Relaxed structures from a DFT study of an O vacancy holding one H in amorphous In-Ga-Zn oxide (In:Ga:Zn = 4:2:3)

They can include metastable forms and reference structures, such as a clean host or a free molecule. Learned potentials proposed many of the starting structures, and made any amorphous part.

A periodic cell (Ga16HIn32O95Zn24, charge +1), relaxed in r2SCAN:
168
Lattice="12.9333 0 0 0 12.9333 0 0 0 12.9333" pbc="T T T"
O 4.643 5.553 0.028
O 10.657 10.161 0.02
Zn 3.596 1.961 0.111
In 5.126 7.716 0.06
Zn 2.865 4.753 0.298
O 2.04 0.703 0.522
Zn 9.804 1.388 0.482
O 5.17 0.954 0.74
O 0.26 8.679 0.738
Zn 8.829 10.719 0.695
In 11.616 12.034 0.697
Ga 6.876 1.552 0.814
O 1.344 5.8 0.769
O 7.02 3.408 0.944
Ga 11.431 8.948 1.142
O 8.744 5.544 1.252
O 9.58 12.471 1.287
Zn 1.844 7.551 1.411
O 6.546 8.287 1.418
In 3.495 10.247 1.443
Zn 5.358 4.424 1.531
O 0.186 2.569 1.64
O 3.677 3.446 1.578
O 11.747 5.033 1.744
O 3.669 8.139 1.679
O 10.233 7.798 1.874
O 9.81 2.64 1.999
Ga 11.553 3.22 2.228
Ga 10.287 6.029 2.198
Zn 7.522 6.875 2.232
Zn 1.12 0.864 2.256
O 5.294 10.899 2.262
Zn 5.24 12.819 2.299
O 12.641 12.547 2.394
O 7.219 0.767 2.5
Zn 0.598 5.377 2.543
O 8.23 10.493 2.522
In 8.177 3.978 2.736
O 11.41 10.034 2.719
Ga 6.603 9.531 2.762
O 6.504 5.333 2.857
Zn 0.427 9.103 3.015
O 2.104 10.171 3.011
Ga 8.422 12.337 2.954
O 0.977 7.212 3.231
In 3.183 3.359 3.602
O 7.887 8.101 3.73
In 9.746 9.018 3.701
O 1.961 1.646 3.783
O 9.647 5.319 3.806
Zn 4.017 8.005 3.756
O 11.621 2.849 4.034
O 1.37 4.393 4.017
O 3.751 6.01 4.048
O 9.915 12.752 3.998
O 5.175 3.243 4.098
O 4.803 0.218 4.155
In 12.063 11.724 4.194
Zn 6.287 1.599 4.339
In 9.918 1.835 4.424
O 5.577 9.254 4.363
O 8.055 2.795 4.454
Zn 0.466 2.696 4.631
In 5.507 5.159 4.742
O 7.471 12.044 4.707
O 10.983 7.583 4.763
O 12.873 9.782 4.845
In 1.882 6.333 5.043
In 5.569 11.319 5.115
In 2.92 0.413 5.234
In 1.973 10.219 5.155
O 1.057 12.261 5.188
Ga 10.341 5.971 5.416
Zn 6.913 8.078 5.437
O 2.925 8.295 5.395
O 9.55 9.884 5.604
O 3.584 11.377 5.771
Ga 12.14 8.484 5.903
In 9.248 11.896 5.947
O 3.367 2.292 6.036
O 6.59 6.278 5.962
O 11.348 12.304 6.088
O 6.357 1.692 6.333
O 11.533 4.895 6.328
O 0.474 7.247 6.329
O 0.143 1.982 6.492
O 9.739 1.989 6.546
Zn 7.961 2.89 6.503
O 1.83 4.873 6.787
O 9.392 6.672 6.905
Zn 1.77 2.881 7.033
Ga 4.89 2.589 7.085
In 0.188 12.769 7.086
O 4.688 4.454 7.223
O 7.238 8.931 7.153
In 11.432 3.024 7.325
Zn 2.842 8.387 7.362
In 9.392 8.785 7.4
O 1.639 10.043 7.388
O 5.624 11.46 7.377
O 11.517 9.091 7.512
O 2.265 0.23 7.661
Zn 6.582 0.21 7.666
Zn 6.392 5.56 7.726
In 0.063 5.778 7.723
O 8.418 12.487 7.725
In 3.319 11.344 7.933
O 7.287 3.852 7.97
Ga 3.188 5.053 8.142
Ga 5.986 9.793 8.154
Zn 9.498 0.959 8.368
O 2.407 6.844 8.38
O 4.996 1.384 8.547
Ga 9.836 5.846 8.505
O 4.151 9.445 8.479
O 9.935 3.965 8.611
O 2.53 3.13 8.788
In 0.096 9.752 8.835
O 12.752 3.95 8.867
O 12.636 11.804 8.873
O 11.471 6.495 8.988
O 11.135 1.573 9.208
O 5.787 6.621 9.171
In 2.916 1.166 9.472
O 9.162 8.691 9.485
Ga 8.145 3.768 9.621
O 8.015 1.638 9.669
O 8.471 5.812 9.72
O 6.436 9.543 9.905
In 7.418 7.622 10.049
O 3.276 5.222 10.063
O 3.146 11.745 10.072
Ga 2.357 7.09 10.25
In 11.087 3.432 10.319
O 1.629 8.951 10.256
In 5.938 1.674 10.437
In 1.399 4.083 10.36
In 11.977 0.027 10.473
O 11.917 9.166 10.602
O 9.924 12.159 10.628
O 1.032 1.014 10.708
Zn 11.972 7.207 10.667
In 3.637 9.731 10.74
O 6.509 3.789 10.826
In 5.174 5.516 10.842
O 0.826 6.185 10.773
O 6.668 12.439 10.754
Ga 8.383 0.195 10.901
In 9.982 10.03 10.86
O 4.064 1.432 11.19
O 9.245 3.695 11.26
O 3.818 7.662 11.276
Ga 6.516 10.687 11.362
O 12.504 3.83 11.724
In 1.999 12.323 11.826
O 6.834 6.638 11.883
Zn 0.572 9.624 11.928
O 8.16 10.199 11.972
O 12.906 11.578 11.967
O 2.215 3.314 12.118
H 11.411 6.624 12.169
O 5.113 9.932 12.294
In 7.903 4.803 12.37
O 11.514 1.008 12.466
O 8.129 1.179 12.462
In 0.511 2.108 12.586
Zn 12.71 5.604 12.587
O 2.455 10.423 12.591

A periodic cell (Ga16HIn32O95Zn24, charge +1), relaxed in HSE06:
168
Lattice="12.9333 0 0 0 12.9333 0 0 0 12.9333" pbc="T T T"
O 4.647 5.566 0.005
In 5.118 7.729 0.042
O 10.668 10.167 0.036
Zn 3.596 1.946 0.093
Zn 2.869 4.75 0.275
O 2.033 0.699 0.506
Zn 9.805 1.381 0.49
Zn 8.839 10.735 0.701
In 11.617 12.045 0.69
O 5.173 0.97 0.751
Ga 6.878 1.552 0.812
O 1.347 5.787 0.774
O 0.252 8.697 0.772
O 7.034 3.408 0.934
Ga 11.424 8.963 1.174
O 8.745 5.547 1.251
O 9.6 12.474 1.306
Zn 1.836 7.538 1.409
O 6.515 8.271 1.426
Zn 5.37 4.431 1.491
In 3.461 10.238 1.459
O 0.159 2.538 1.62
O 3.687 3.456 1.562
O 3.656 8.147 1.656
O 11.748 5.028 1.77
O 10.242 7.793 1.89
O 9.809 2.659 1.984
Zn 1.103 0.852 2.241
Ga 11.549 3.217 2.227
Ga 10.286 6.025 2.197
Zn 7.515 6.877 2.238
O 5.271 10.889 2.201
Zn 5.256 12.802 2.291
O 12.656 12.492 2.389
O 7.214 0.76 2.496
O 8.204 10.506 2.513
Zn 0.599 5.384 2.554
In 8.188 3.979 2.724
Ga 6.584 9.545 2.737
O 6.51 5.311 2.847
O 11.391 10.015 2.767
Zn 0.441 9.094 3.039
Ga 8.414 12.337 2.969
O 2.125 10.153 3.05
O 0.993 7.204 3.244
In 3.168 3.337 3.559
O 7.883 8.112 3.725
In 9.739 9.003 3.725
O 1.961 1.635 3.77
O 9.644 5.326 3.807
Zn 3.994 8.038 3.759
O 11.621 2.818 4.021
O 1.392 4.385 4.016
O 3.75 6.053 4.049
O 9.896 12.772 4.012
O 5.128 3.252 4.129
O 4.804 0.201 4.152
In 12.076 11.706 4.197
Zn 6.269 1.611 4.339
O 5.572 9.288 4.345
In 9.915 1.841 4.441
O 8.06 2.798 4.437
Zn 0.466 2.695 4.634
In 5.488 5.173 4.702
O 7.469 12.027 4.715
O 10.983 7.585 4.78
O 12.891 9.778 4.863
In 1.897 6.337 5.05
In 5.569 11.323 5.134
In 2.922 0.403 5.216
In 1.979 10.222 5.189
O 1.066 12.26 5.201
Ga 10.34 5.973 5.415
Zn 6.899 8.087 5.43
O 2.921 8.307 5.42
O 9.553 9.88 5.619
O 3.584 11.39 5.793
O 6.533 6.288 5.942
Ga 12.151 8.478 5.912
In 9.257 11.887 5.939
O 3.351 2.245 6.063
O 11.36 12.297 6.067
O 6.355 1.705 6.331
O 11.519 4.885 6.327
O 0.469 7.22 6.317
O 0.138 1.986 6.5
O 9.75 2.015 6.548
Zn 7.958 2.895 6.497
O 1.834 4.872 6.799
O 9.396 6.673 6.905
Ga 4.873 2.573 7.082
Zn 1.772 2.873 7.055
O 7.245 8.937 7.141
In 0.187 12.773 7.082
In 11.436 3.027 7.338
O 4.678 4.426 7.253
Zn 2.861 8.399 7.388
In 9.398 8.78 7.406
O 1.643 10.046 7.414
O 5.634 11.456 7.368
O 11.526 9.086 7.515
Zn 6.588 0.206 7.649
O 2.244 0.217 7.71
Zn 6.373 5.554 7.705
In 0.056 5.759 7.701
O 8.434 12.51 7.695
O 7.316 3.875 7.966
In 3.311 11.352 7.952
Ga 3.187 5.048 8.154
Ga 6 9.797 8.152
Zn 9.49 0.983 8.369
O 2.431 6.843 8.385
O 4.998 1.376 8.543
Ga 9.853 5.845 8.497
O 4.165 9.476 8.502
O 9.951 3.97 8.621
O 2.516 3.123 8.812
In 0.086 9.77 8.841
O 12.751 3.953 8.863
O 12.614 11.813 8.86
O 11.488 6.493 8.966
O 11.134 1.578 9.226
O 5.812 6.613 9.176
In 2.913 1.168 9.491
O 9.177 8.691 9.486
Ga 8.148 3.805 9.623
O 8.015 1.638 9.682
O 8.497 5.825 9.715
O 6.504 9.541 9.877
In 7.434 7.614 10.044
O 3.284 5.219 10.067
O 3.133 11.741 10.093
Ga 2.358 7.088 10.246
In 11.081 3.426 10.322
O 1.612 8.951 10.263
In 5.949 1.688 10.407
In 1.394 4.09 10.356
In 11.972 0.024 10.469
Zn 11.977 7.214 10.644
O 11.905 9.176 10.6
O 9.921 12.155 10.625
O 1.027 0.998 10.717
O 6.516 3.799 10.817
In 5.184 5.517 10.831
O 0.834 6.178 10.772
In 3.61 9.735 10.753
O 6.671 12.436 10.75
Ga 8.379 0.19 10.906
In 9.977 10.033 10.867
O 4.091 1.46 11.17
O 9.245 3.72 11.255
O 3.803 7.671 11.273
Ga 6.529 10.678 11.334
O 12.499 3.818 11.709
In 1.977 12.313 11.828
O 6.846 6.632 11.873
Zn 0.553 9.623 11.94
O 8.171 10.222 11.974
O 12.898 11.577 11.964
O 2.199 3.312 12.106
H 11.418 6.624 12.165
O 5.127 9.907 12.237
In 7.91 4.81 12.37
O 11.517 0.996 12.462
O 8.132 1.161 12.472
In 0.51 2.104 12.572
Zn 12.726 5.592 12.575
O 2.457 10.435 12.605

A periodic cell (Ga16In32O96Zn24), relaxed in r2SCAN:
168
Lattice="12.9333 0 0 0 12.9333 0 0 0 12.9333" pbc="T T T"
O 4.654 5.548 0.023
O 10.585 9.833 0.018
Zn 3.622 1.954 0.084
In 5.111 7.718 0.057
Zn 2.871 4.745 0.289
O 2.071 0.706 0.5
Zn 9.919 1.214 0.467
Ga 11.382 8.233 0.518
O 5.206 0.97 0.725
Zn 8.832 10.597 0.679
Ga 6.925 1.548 0.787
O 1.369 5.794 0.795
O 0.238 8.748 0.767
O 7.04 3.407 0.923
In 11.653 11.472 1.031
O 8.76 5.569 1.313
O 9.694 12.337 1.25
Zn 1.81 7.569 1.438
O 6.534 8.253 1.433
Zn 5.369 4.399 1.519
In 3.439 10.25 1.46
O 0.162 2.511 1.553
O 3.683 3.429 1.561
O 3.656 8.146 1.675
O 11.734 4.945 1.8
O 9.802 2.551 1.963
O 10.51 7.735 2.057
Zn 1.115 0.851 2.21
Ga 11.54 3.127 2.2
Ga 10.307 5.967 2.3
Zn 7.506 6.846 2.292
O 5.249 10.892 2.275
Zn 5.259 12.822 2.276
O 12.614 12.603 2.448
O 7.246 0.734 2.466
Zn 0.564 5.372 2.547
O 8.197 10.494 2.484
In 8.192 3.919 2.722
Ga 6.595 9.53 2.743
O 11.345 10.232 2.804
O 6.511 5.281 2.868
Zn 0.21 9.119 2.888
O 1.978 10.183 2.938
Ga 8.444 12.316 2.928
O 0.919 7.218 3.221
In 3.173 3.325 3.583
Zn 4.06 7.967 3.728
O 7.942 8.111 3.709
In 9.82 9.019 3.668
O 1.945 1.621 3.76
O 9.622 5.247 3.878
O 11.643 2.764 3.998
O 1.37 4.37 3.997
O 3.772 5.992 4.006
O 9.882 12.755 4.019
O 4.793 0.221 4.136
O 5.16 3.21 4.095
Zn 6.29 1.577 4.341
O 5.594 9.224 4.342
In 12.039 11.74 4.258
In 9.934 1.824 4.494
O 8.048 2.749 4.453
Zn 0.468 2.685 4.653
O 7.446 12.01 4.679
In 5.5 5.117 4.751
O 12.85 9.726 4.816
O 10.908 7.545 4.881
In 1.897 6.33 4.984
In 1.936 10.181 5.075
In 5.538 11.302 5.069
In 2.886 0.396 5.226
O 1.025 12.236 5.228
O 2.942 8.288 5.338
Zn 6.958 8.079 5.408
Ga 10.294 5.91 5.498
O 9.523 9.845 5.597
O 3.552 11.344 5.708
O 6.589 6.283 5.925
Ga 12.156 8.445 5.906
In 9.204 11.843 5.938
O 3.327 2.275 6.029
O 11.3 12.324 6.143
O 6.35 1.705 6.337
O 11.52 4.829 6.347
O 0.513 7.228 6.302
O 0.14 1.966 6.495
Zn 7.952 2.887 6.512
O 9.743 2.034 6.592
O 1.931 4.88 6.721
O 9.351 6.559 7.017
Ga 4.842 2.557 7.069
Zn 1.731 2.908 7.083
O 7.254 8.899 7.143
In 0.165 12.789 7.119
O 4.758 4.43 7.201
Zn 2.85 8.365 7.303
O 1.645 10.004 7.339
O 5.603 11.431 7.33
In 9.42 8.7 7.374
In 11.455 3.002 7.458
O 11.528 9.101 7.495
O 2.277 0.202 7.648
Zn 6.548 0.188 7.647
Zn 6.467 5.559 7.695
In 0.11 5.738 7.656
O 8.378 12.478 7.701
In 3.306 11.309 7.889
O 7.431 3.913 7.989
Ga 3.247 5.054 8.106
Ga 5.99 9.769 8.121
Zn 9.501 0.915 8.336
O 2.452 6.841 8.352
O 4.157 9.422 8.442
O 5.013 1.348 8.529
Ga 9.907 5.78 8.633
O 0.013 3.924 8.722
O 2.641 3.106 8.774
O 10.055 3.914 8.85
In 0.127 9.744 8.797
O 11.538 6.541 8.887
O 12.703 11.791 8.908
O 11.182 1.471 9.13
O 5.845 6.591 9.157
In 2.929 1.127 9.463
O 9.183 8.662 9.465
O 8.055 1.627 9.688
Ga 8.177 3.757 9.687
O 8.544 5.798 9.865
O 6.435 9.529 9.877
O 3.305 5.231 10.029
In 7.446 7.612 10.045
O 3.135 11.721 10.05
Ga 2.378 7.09 10.222
O 1.652 8.951 10.237
In 1.417 4.107 10.307
In 5.948 1.675 10.416
Zn 12.026 7.261 10.548
In 11.958 12.883 10.515
In 10.975 3.06 10.62
O 11.963 9.256 10.573
O 9.914 12.11 10.589
O 1.048 0.95 10.7
In 3.65 9.724 10.71
O 6.656 12.431 10.7
O 6.49 3.774 10.801
In 5.191 5.505 10.833
O 0.852 6.209 10.77
In 9.982 9.998 10.844
Ga 8.382 0.153 10.893
O 4.082 1.388 11.177
O 3.847 7.657 11.248
Ga 6.5 10.687 11.326
O 9.149 3.616 11.387
O 12.568 3.871 11.616
In 1.982 12.306 11.834
O 6.828 6.664 11.892
Zn 0.587 9.644 11.919
O 8.144 10.211 11.931
O 11.386 1.396 12.07
O 2.253 3.318 12.069
O 12.817 11.623 12.143
O 11.32 6.826 12.306
O 5.111 9.936 12.277
In 7.941 4.893 12.398
O 8.18 1.044 12.5
In 0.54 2.121 12.512
Zn 12.755 5.552 12.587
O 2.443 10.412 12.568

A periodic cell (Ga16HIn32O95Zn24, net moment 1 μB), relaxed in r2SCAN:
168
Lattice="12.9333 0 0 0 12.9333 0 0 0 12.9333" pbc="T T T"
Zn 3.664 1.962 0.09
H 11.653 6.465 0.107
O 10.482 9.954 0.104
Zn 2.984 4.788 0.216
Ga 11.058 8.131 0.372
O 2.03 0.81 0.517
Zn 9.908 1.242 0.565
O 5.173 0.834 0.735
O 1.463 5.805 0.725
O 12.901 8.694 0.744
Zn 8.745 10.749 0.726
Ga 6.886 1.453 0.834
O 7.056 3.234 1.088
In 11.615 11.481 1.088
Zn 5.579 4.442 1.193
Zn 1.818 7.582 1.406
O 6.611 8.33 1.378
O 9.686 12.405 1.401
O 3.824 3.482 1.495
In 3.453 10.294 1.512
O 0.187 2.653 1.596
O 3.673 8.19 1.61
O 9.897 2.665 1.944
O 10.044 7.64 1.93
Zn 1.043 0.894 2.21
Zn 7.798 7.002 2.162
Ga 11.583 3.258 2.32
O 11.827 5.089 2.259
O 5.232 10.91 2.403
Zn 5.212 12.855 2.379
Zn 0.814 5.28 2.479
O 8.158 10.53 2.536
O 12.609 12.585 2.503
O 7.212 0.706 2.557
O 6.766 5.408 2.564
In 8.255 3.832 2.685
Zn 0.208 9.097 2.81
Ga 6.557 9.506 2.791
O 11.315 10.21 2.841
Ga 10.774 6.33 2.998
O 1.972 10.12 2.967
Ga 8.445 12.349 3.034
O 0.953 7.194 3.171
In 3.323 3.23 3.523
In 9.675 9.178 3.605
O 2.007 1.587 3.724
Zn 3.992 8.043 3.737
O 9.416 5.325 3.801
O 7.867 8.179 3.755
O 3.837 6.087 3.906
O 1.55 4.31 4.015
O 11.711 2.79 4.097
O 5.298 3.257 4.096
O 9.896 12.778 4.116
O 4.804 0.303 4.232
In 12.014 11.687 4.313
Zn 6.412 1.596 4.368
In 5.655 5.248 4.379
O 5.53 9.216 4.397
O 8.173 2.754 4.497
O 10.808 7.382 4.618
In 10.047 1.829 4.664
Zn 0.573 2.645 4.665
O 12.833 9.588 4.787
O 7.457 11.992 4.763
In 1.968 6.258 4.99
In 1.882 10.179 5.101
In 5.509 11.328 5.061
O 0.981 12.225 5.241
In 2.84 0.401 5.28
O 2.843 8.236 5.407
Ga 9.834 5.909 5.525
Zn 6.907 8.101 5.481
O 9.595 9.908 5.576
O 3.517 11.342 5.682
O 6.659 6.235 5.769
Ga 12.149 8.22 5.756
O 3.299 2.324 6.018
O 0.166 6.697 5.978
In 9.209 11.909 6.029
O 11.317 12.25 6.215
O 6.494 1.685 6.383
O 0.143 1.984 6.521
Zn 8.051 2.9 6.583
O 10.683 4.732 6.629
O 9.77 1.887 6.734
O 2.199 5.094 6.85
Ga 4.885 2.414 6.973
O 9.129 6.806 6.964
Zn 1.652 3.077 7.132
O 7.223 8.932 7.203
In 0.163 12.763 7.18
O 5.025 4.22 7.31
Zn 2.816 8.42 7.339
In 9.47 8.84 7.349
O 1.61 10.112 7.321
O 5.54 11.462 7.308
O 11.627 8.836 7.407
O 2.27 0.231 7.641
In 11.452 2.971 7.614
Zn 6.54 5.536 7.553
Zn 6.583 0.136 7.725
O 8.391 12.416 7.832
O 7.946 4.256 7.897
In 0.181 6.022 7.926
In 3.281 11.337 7.896
Ga 3.492 4.754 8.106
Ga 5.919 9.831 8.107
Ga 9.751 5.48 8.284
Zn 9.537 0.852 8.525
O 4.979 1.247 8.469
O 0.19 4.011 8.478
O 1.602 7.472 8.462
O 4.105 9.43 8.465
O 2.707 3.096 8.816
In 0.157 9.632 8.806
O 11.31 6.353 8.881
O 5.835 6.664 8.915
O 12.719 11.719 8.949
O 10.087 3.78 9.108
O 11.269 1.461 9.213
O 9.24 8.833 9.412
In 2.927 1.092 9.497
In 7.416 7.756 9.711
O 8.097 1.714 9.787
Ga 8.161 3.793 9.805
O 3.303 5.524 9.755
O 8.609 5.96 9.806
O 6.476 9.681 9.836
O 3.11 11.783 10.076
Ga 2.229 7.255 10.232
Zn 10.867 7.571 10.177
In 5.916 1.743 10.327
In 1.439 4.149 10.253
O 6.332 3.817 10.389
O 1.552 9.132 10.461
O 11.811 9.291 10.525
O 9.914 12.231 10.516
In 11.991 12.888 10.533
O 6.561 12.558 10.573
O 1.05 0.977 10.734
In 5.25 5.647 10.679
O 0.875 6.147 10.742
In 3.542 9.821 10.823
In 10.825 3.035 10.889
In 9.897 10.147 10.941
Ga 8.316 0.112 10.974
O 4.093 1.451 11.18
O 3.773 7.742 11.21
Ga 6.398 10.835 11.274
O 9.037 3.907 11.568
O 12.57 3.907 11.563
O 6.768 6.991 11.627
O 9.914 7.625 11.879
O 8.096 10.778 11.919
In 1.913 12.341 11.906
O 2.289 3.39 12.008
In 8.641 5.926 12.034
Zn 0.381 9.647 11.972
O 11.393 1.408 12.181
O 12.767 11.638 12.187
O 5.097 10.026 12.277
Zn 12.886 5.729 12.375
In 0.563 2.234 12.533
O 8.187 0.993 12.572
O 2.412 10.505 12.691
O 4.735 5.61 12.788
In 5.161 7.805 12.917

A periodic cell (Ga16HIn32O95Zn24, net moment 1 μB), relaxed in HSE06:
168
Lattice="12.9333 0 0 0 12.9333 0 0 0 12.9333" pbc="T T T"
Zn 3.661 1.945 0.078
H 11.658 6.444 0.144
O 10.503 9.952 0.097
Zn 2.989 4.782 0.202
Ga 11.069 8.131 0.381
O 2.019 0.806 0.503
Zn 9.909 1.248 0.564
O 5.176 0.857 0.749
O 1.467 5.784 0.74
O 12.915 8.689 0.733
Zn 8.767 10.762 0.716
Ga 6.888 1.457 0.845
O 7.062 3.232 1.11
In 11.616 11.468 1.097
Zn 5.585 4.444 1.188
Zn 1.794 7.577 1.38
O 6.56 8.313 1.387
O 9.705 12.405 1.405
O 3.828 3.487 1.488
In 3.422 10.279 1.512
O 0.156 2.619 1.575
O 3.649 8.192 1.579
O 9.893 2.696 1.918
O 10.084 7.66 1.946
Zn 1.036 0.891 2.203
Zn 7.733 6.993 2.179
Ga 11.578 3.251 2.321
O 11.828 5.077 2.303
O 5.215 10.901 2.318
Zn 5.228 12.831 2.371
Zn 0.808 5.306 2.502
O 8.15 10.532 2.52
O 12.643 12.532 2.504
O 7.207 0.693 2.561
O 6.749 5.38 2.6
In 8.265 3.837 2.69
Zn 0.218 9.095 2.832
Ga 6.538 9.53 2.759
O 11.314 10.206 2.859
Ga 10.764 6.329 2.997
O 1.99 10.109 2.996
Ga 8.436 12.339 3.041
O 0.968 7.205 3.178
In 3.299 3.228 3.487
In 9.67 9.174 3.6
O 2.012 1.583 3.722
Zn 3.961 8.061 3.726
O 7.866 8.191 3.74
O 9.415 5.331 3.813
O 3.822 6.107 3.911
O 1.556 4.308 4.02
O 11.706 2.729 4.077
O 5.243 3.261 4.125
O 9.878 12.784 4.119
O 4.81 0.273 4.232
In 12.033 11.678 4.313
Zn 6.39 1.611 4.366
In 5.616 5.243 4.386
O 5.517 9.252 4.361
O 8.18 2.751 4.486
O 10.828 7.373 4.625
In 10.04 1.816 4.684
Zn 0.567 2.644 4.665
O 12.844 9.599 4.805
O 7.459 11.951 4.764
In 1.978 6.261 5.006
In 1.888 10.179 5.124
In 5.512 11.327 5.091
In 2.851 0.393 5.271
O 0.994 12.227 5.254
O 2.839 8.245 5.419
Ga 9.871 5.912 5.528
Zn 6.883 8.111 5.452
O 9.62 9.89 5.576
O 3.516 11.346 5.702
O 6.562 6.264 5.775
Ga 12.153 8.23 5.766
O 0.19 6.721 5.998
In 9.221 11.878 6.012
O 3.297 2.279 6.051
O 11.325 12.272 6.184
O 6.492 1.697 6.379
O 0.142 2 6.531
Zn 8.05 2.91 6.583
O 10.711 4.743 6.634
O 9.788 1.931 6.736
O 2.221 5.071 6.839
Ga 4.882 2.407 6.985
O 9.127 6.796 6.952
Zn 1.668 3.069 7.141
O 7.23 8.972 7.15
In 0.162 12.787 7.168
O 5.023 4.202 7.348
In 9.456 8.82 7.344
O 1.608 10.104 7.343
O 5.546 11.463 7.305
Zn 2.822 8.424 7.357
O 11.619 8.85 7.409
In 11.466 2.993 7.629
Zn 6.532 5.542 7.553
Zn 6.594 0.133 7.701
O 2.257 0.218 7.675
O 8.416 12.441 7.791
O 7.955 4.271 7.897
In 0.187 6.03 7.931
In 3.271 11.338 7.909
Ga 3.486 4.746 8.123
Ga 5.931 9.829 8.095
Ga 9.758 5.488 8.283
Zn 9.539 0.882 8.5
O 4.99 1.239 8.472
O 0.198 4.033 8.485
O 1.659 7.41 8.463
O 4.117 9.453 8.463
O 2.695 3.089 8.835
In 0.127 9.683 8.801
O 11.315 6.371 8.863
O 5.868 6.666 8.942
O 12.683 11.753 8.927
O 10.097 3.793 9.108
O 11.264 1.478 9.219
O 9.239 8.826 9.405
In 2.924 1.088 9.509
O 8.098 1.72 9.784
Ga 8.171 3.823 9.809
O 3.333 5.505 9.776
O 8.622 5.962 9.817
In 7.429 7.753 9.752
O 6.525 9.682 9.802
O 3.088 11.782 10.087
Ga 2.233 7.247 10.234
Zn 10.864 7.581 10.168
In 5.922 1.745 10.306
In 1.442 4.153 10.257
O 6.348 3.81 10.391
O 1.527 9.136 10.433
O 11.792 9.317 10.504
O 9.904 12.229 10.54
In 11.975 12.901 10.531
O 6.585 12.557 10.59
O 1.041 0.967 10.741
In 5.276 5.628 10.679
O 0.89 6.138 10.755
In 3.509 9.831 10.832
In 10.827 3.045 10.884
In 9.888 10.148 10.938
Ga 8.323 0.153 10.964
O 4.11 1.464 11.161
O 3.743 7.763 11.218
Ga 6.419 10.821 11.247
O 9.052 3.917 11.558
O 12.572 3.896 11.552
O 6.775 6.981 11.639
O 9.947 7.598 11.888
O 8.095 10.687 11.923
In 1.883 12.337 11.908
O 2.276 3.382 12.004
Zn 0.353 9.65 11.951
In 8.658 5.923 12.058
O 11.385 1.419 12.162
O 5.102 10.007 12.214
O 12.752 11.644 12.184
Zn 12.895 5.709 12.385
In 0.558 2.231 12.521
O 8.184 0.984 12.585
O 2.414 10.522 12.69
O 4.741 5.611 12.773
In 5.146 7.813 12.893
